Relaxed crystal structures

PdPtGaAl (P21), relaxed in r2SCAN:
{"group": "P2_1", "cell": {"a": 4.888, "b": 4.884, "c": 4.888, "beta": 89.45}, "sites": [["Pd", "2a", 0.1465, 0.148, 0.8994], ["Pt", "2a", 0.3481, 0.8536, 0.3966], ["Al", "2a", 0.8448, 0.8473, 0.5902], ["Ga", "2a", 0.6601, 0.1578, 0.0963]]}
